Relaxed crystal structures

BiSeO2 (P4/nmm), relaxed in r2SCAN+rVV10:
{"group": "P4/nmm", "origin": 2, "cell": {"a": 3.666, "c": 9.916}, "sites": [["Bi", "2c", 0.25, 0.25, 0.1337], ["Se", "2c", 0.25, 0.25, 0.594], ["O", "2a", 0.75, 0.25, 0], ["O", "2c", 0.25, 0.25, 0.7759]]}

BiSeO2 (C2/m), relaxed in r2SCAN+rVV10:
{"group": "C2/m", "cell": {"a": 5.81, "b": 5.759, "c": 18.487, "beta": 102.61}, "sites": [["Bi", "4i", 0.3041, 0, 0.0661], ["Bi", "4i", 0.6986, 0, 0.3927], ["Se", "4i", 0.799, 0, 0.2101], ["Se", "4i", 0.1908, 0, 0.4163], ["O", "4g", 0, 0.2485, 0], ["O", "8j", 0.6699, 0.2218, 0.1586], ["O", "4i", 0.6112, 0, 0.2779]]}

BiSeO2 (P-1), relaxed in r2SCAN+rVV10:
{"group": "P-1", "cell": {"a": 5.643, "b": 5.662, "c": 26.352, "alpha": 87.76, "beta": 89, "gamma": 90.29}, "sites": [["Bi", "2i", 0.7574, 1.0161, 0.045], ["Bi", "2i", 0.2548, 0.4844, 0.0462], ["Bi", "2i", 0.7128, 0.015, 0.2412], ["Bi", "2i", 0.1831, 0.5166, 0.2382], ["Bi", "2i", 0.1945, -0.0021, 0.3325], ["Bi", "2i", 0.6692, 0.4795, 0.3332], ["Se", "2i", 0.2571, 0.9569, 0.1365], ["Se", "2i", 0.6779, 0.5228, 0.1483], ["Se", "2i", 0.686, -0.0175, 0.3925], ["Se", "2i", 0.1808, 0.4815, 0.3859], ["Se", "2i", 0.6626, 0.2475, 0.4603], ["Se", "2i", 0.2544, 0.3054, 0.4665], ["O", "2i", -0.0052, 0.2383, -0.0031], ["O", "2i", 0.5094, 0.2347, -0.0031], ["O", "2i", 0.1005, 0.1517, 0.1006], ["O", "2i", 0.1366, 0.7052, 0.1145], ["O", "2i", 1.1408, 0.9372, 0.197], ["O", "2i", 0.4333, 0.3788, 0.1722], ["O", "2i", 0.876, 0.3706, 0.1842], ["O", "2i", 0.6776, 0.4259, 0.0874], ["O", "2i", 0.4439, 0.7484, 0.2869], ["O", "2i", 0.9274, 0.7523, 0.2886], ["O", "2i", 0.4512, 0.2461, 0.283], ["O", "2i", 0.941, 0.2395, 0.2848]]}

Bi2O2(SeO3) (Aem2), no spin, relaxed in r2SCAN+rVV10:
{"group": "Aem2", "cell": {"a": 11.324, "b": 16.244, "c": 5.475}, "sites": [["Bi", "8d", 0.1113, 0.0851, 0.75], ["Bi", "4c", 0.1193, 0.25, 0.2848], ["Bi", "4c", 0.379, 0.25, 0.7531], ["Se", "8d", 0.3599, 0.0852, 0.238], ["O", "4a", 0, 0, 0.0347], ["O", "8d", -0.0108, 0.1625, -0.0194], ["O", "4c", 0.2045, 0.25, 0.6483], ["O", "8d", 0.2301, 0.0549, 0.3643], ["O", "8d", 0.3029, 0.1565, 1.0372], ["O", "8d", 0.4221, 0.1452, 0.4579]]}

BiOSe2 (P-1), no spin, relaxed in r2SCAN+rVV10:
{"group": "P-1", "cell": {"a": 5.627, "b": 5.606, "c": 11.603, "alpha": 89.16, "beta": 88.13, "gamma": 88.88}, "sites": [["Bi", "2i", 0.743, 1.0255, 0.1072], ["Bi", "2i", 0.2392, 0.4642, 0.1079], ["Se", "2i", 0.2367, 0.994, 0.2409], ["Se", "2i", 0.7304, 0.4997, 0.235], ["Se", "2i", 0.1923, 0.2366, 0.4062], ["Se", "2i", 0.7794, 0.298, 0.4121], ["O", "2i", -0.0002, 0.25, -0.004], ["O", "2i", 0.499, 0.2501, -0.0072]]}

BiSeO2 (Pc), relaxed in r2SCAN+rVV10:
{"group": "Pc", "cell": {"a": 14.01, "b": 11.419, "c": 5.546, "beta": 101.32}, "sites": [["Bi", "2a", 0, 0.1197, 0.285], ["Bi", "2a", 0.1906, 0.1075, 0.8504], ["Bi", "2a", 0.8099, 0.1132, 0.6389], ["Bi", "2a", 0.3963, 0.1059, 0.5209], ["Bi", "2a", 0.6045, 0.1097, 0.072], ["Bi", "2a", -0.0142, 0.3788, 0.7263], ["Se", "2a", 0.1779, 0.3484, 0.3049], ["Se", "2a", 0.7966, 0.3511, 0.1281], ["Se", "2a", 0.3809, 0.245, 1.0059], ["Se", "2a", 0.5987, 0.2484, 0.6057], ["Se", "2a", 0.395, 0.4108, 0.7634], ["Se", "2a", 0.5641, 0.4164, 0.8211], ["O", "2a", -0.0242, 0.2024, 0.632], ["O", "2a", 0.1897, 0.2107, 0.4251], ["O", "2a", 0.7689, 0.2145, 0.2209], ["O", "2a", 0.114, 0.3085, 0.0183], ["O", "2a", 0.8904, 0.3064, 0.9906], ["O", "2a", 0.09, 0.4086, 0.4392], ["O", "2a", 0.8548, 0.4168, 0.3903], ["O", "2a", 0.0949, 0.9945, 0.0411], ["O", "2a", 0.8933, 0.9926, 0.9176], ["O", "2a", 0.2922, 0.009, 0.1805], ["O", "2a", 0.697, -0.0011, 0.8926], ["O", "2a", 0.4926, 0.0024, 0.3068]]}

BiSeO2 (P1), relaxed in r2SCAN+rVV10:
{"group": "P1", "cell": {"a": 14.014, "b": 12.625, "c": 5.533, "alpha": 90.18, "beta": 101.22, "gamma": 64.99}, "sites": [["Bi", "1a", 0.952, 0.12, 0.261], ["Bi", "1a", 0.1491, 0.1091, 0.8299], ["Bi", "1a", 0.7588, 0.1303, 0.612], ["Bi", "1a", 0.341, 0.1144, 0.448], ["Bi", "1a", 0.5465, 0.1313, 0.0289], ["Bi", "1a", 0.8292, 0.3884, 0.6458], ["Bi", "1a", 0.6339, 0.908, 0.5819], ["Bi", "1a", 0.8213, 0.9096, 0.1527], ["Bi", "1a", 0.4591, 0.8911, 0.9802], ["Bi", "1a", 0.0315, 0.896, 0.8056], ["Bi", "1a", 0.2407, 0.8927, 0.3662], ["Bi", "1a", 0.7285, 0.6361, 0.0918], ["Se", "1a", 0.0337, 0.3537, 0.2293], ["Se", "1a", 0.6491, 0.3636, 0.0498], ["Se", "1a", 0.2778, 0.2555, 0.9246], ["Se", "1a", 0.4945, 0.263, 0.5299], ["Se", "1a", 0.2228, 0.4201, 0.6404], ["Se", "1a", 0.387, 0.4314, 0.6996], ["Se", "1a", 0.9076, 0.6692, 0.6584], ["Se", "1a", 0.5285, 0.6608, 0.4922], ["Se", "1a", 0.069, 0.7664, 0.3063], ["Se", "1a", 0.297, 0.7523, 0.9236], ["Se", "1a", 0.1532, 0.594, 0.1162], ["Se", "1a", 0.3242, 0.5899, 0.1841], ["O", "1a", 0.8839, 0.2118, 0.5875], ["O", "1a", 0.1005, 0.2148, 0.374], ["O", "1a", 0.6737, 0.2259, 0.1616], ["O", "1a", 0.985, 0.3156, 0.9492], ["O", "1a", 0.7613, 0.3174, 0.9228], ["O", "1a", 0.9227, 0.4151, 0.3545], ["O", "1a", 0.6817, 0.4264, 0.3043], ["O", "1a", 0.6426, 0.8133, 0.9727], ["O", "1a", 0.8709, 0.8075, 0.7486], ["O", "1a", 0.4484, 0.798, 0.5588], ["O", "1a", 0.8236, 0.7108, 0.369], ["O", "1a", 0.601, 0.7065, 0.3337], ["O", "1a", 0.845, 0.612, 0.8161], ["O", "1a", 0.6162, 0.5952, 0.7628], ["O", "1a", 0.0932, -0.0002, 0.0557], ["O", "1a", 0.0881, 0.0028, 0.5545], ["O", "1a", 0.2856, 0.0105, 0.1685], ["O", "1a", 0.2903, 0.0029, 0.6655], ["O", "1a", 0.4865, 0.0126, 0.2563], ["O", "1a", 0.4865, 0.0123, 0.7444], ["O", "1a", 0.6862, 0.0202, 0.3514], ["O", "1a", 0.6805, 0.0198, 0.8467], ["O", "1a", 0.888, 0.0087, 0.4329], ["O", "1a", 0.8842, 0.0145, 0.9386]]}

BiSeO2 (P-1), relaxed in r2SCAN+rVV10:
{"group": "P-1", "cell": {"a": 13.898, "b": 12.359, "c": 5.501, "alpha": 104.81, "beta": 100.51, "gamma": 72.65}, "sites": [["Bi", "2i", 0.9653, 0.1156, 0.3129], ["Bi", "2i", 0.1498, 0.1298, 0.8784], ["Bi", "2i", 0.7785, 0.088, 0.7049], ["Bi", "2i", 0.3745, 0.118, 0.5147], ["Bi", "2i", 0.5813, 0.0989, 0.1], ["Bi", "2i", 0.9125, 0.3772, 0.8943], ["Se", "2i", 0.1136, 0.3509, 0.4765], ["Se", "2i", 0.7395, 0.3255, 0.268], ["Se", "2i", 0.3373, 0.2516, 0.0795], ["Se", "2i", 0.5577, 0.2512, 0.679], ["Se", "2i", 0.3767, 0.4294, 0.1329], ["Se", "2i", 0.418, 0.4148, 0.7317], ["O", "2i", 0.9776, 0.2028, 0.7441], ["O", "2i", 0.1731, 0.2142, 0.5217], ["O", "2i", 0.7629, 0.1851, 0.2944], ["O", "2i", 0.03, 0.3074, 0.2232], ["O", "2i", 0.8051, 0.2942, 0.0104], ["O", "2i", 0.0428, 0.4127, 0.7233], ["O", "2i", 0.8218, 0.3795, 0.4985], ["O", "2i", 0.0981, 0.0134, 0.0511], ["O", "2i", 0.0959, 0.0057, 0.5388], ["O", "2i", 0.3018, 0.015, 0.159], ["O", "2i", 0.2952, 0.0107, 0.6492], ["O", "2i", 0.5028, -0.002, 0.2476]]}

BiSeO2 (Cm), relaxed in r2SCAN+rVV10:
{"group": "Cm", "cell": {"a": 5.688, "b": 5.615, "c": 8.599, "beta": 85.56}, "sites": [["Bi", "2a", 0.227, 0, 0.142], ["Bi", "2a", 0.7347, 0, 0.8547], ["Se", "2a", 0.5859, 0, 0.4434], ["Se", "2a", 0.2834, 0, 0.6614], ["O", "4b", -0.0103, 0.2502, -0.0053], ["O", "4b", 0.4982, 0.2267, 0.3319]]}

Bi2O2(SeO3) (P1), no spin, relaxed in r2SCAN+rVV10:
{"group": "P1", "cell": {"a": 5.799, "b": 5.789, "c": 7.682, "alpha": 90.73, "beta": 66.72, "gamma": 90.45}, "sites": [["Bi", "1a", 0.688, 0.016, 0.158], ["Bi", "1a", 0.0943, 0.5012, 0.1923], ["Bi", "1a", 0.3464, 0.0174, 0.856], ["Bi", "1a", 0.783, 0.4908, 0.8314], ["Se", "1a", 0.0287, 0.992, 0.5052], ["Se", "1a", 0.4435, 0.5649, 0.5177], ["O", "1a", 0.9609, 0.1337, 0.3395], ["O", "1a", 0.8705, 0.7433, 0.5074], ["O", "1a", 0.8301, 1.0936, 0.7205], ["O", "1a", 0.1987, 0.4068, 0.5198], ["O", "1a", 0.5029, 0.4216, 0.689], ["O", "1a", 0.6575, 0.4802, 0.3003], ["O", "1a", -0.0062, 0.2617, 0.9977], ["O", "1a", 0.4733, 0.2577, 1.0252], ["O", "1a", 0.0022, 0.7831, 0.0103], ["O", "1a", 0.4929, 0.7797, 0.01]]}

BiSeO2 (P21), relaxed in r2SCAN+rVV10:
{"group": "P2_1", "cell": {"a": 4.055, "b": 4.068, "c": 16.539, "beta": 97.68}, "sites": [["Bi", "2a", 0.0731, 0, 0.3777], ["Bi", "2a", 0.1748, 0.3056, 0.9265], ["Se", "2a", 0.3106, 0.9794, 0.5627], ["Se", "2a", 0.4576, 0.3223, 0.2208], ["O", "2a", 0.1237, 0.4226, 0.2659], ["O", "2a", 0.2426, 0.7369, 0.9999], ["O", "2a", 0.2831, 0.1251, 0.1309], ["O", "2a", 0.3983, 0.4834, 0.7245]]}
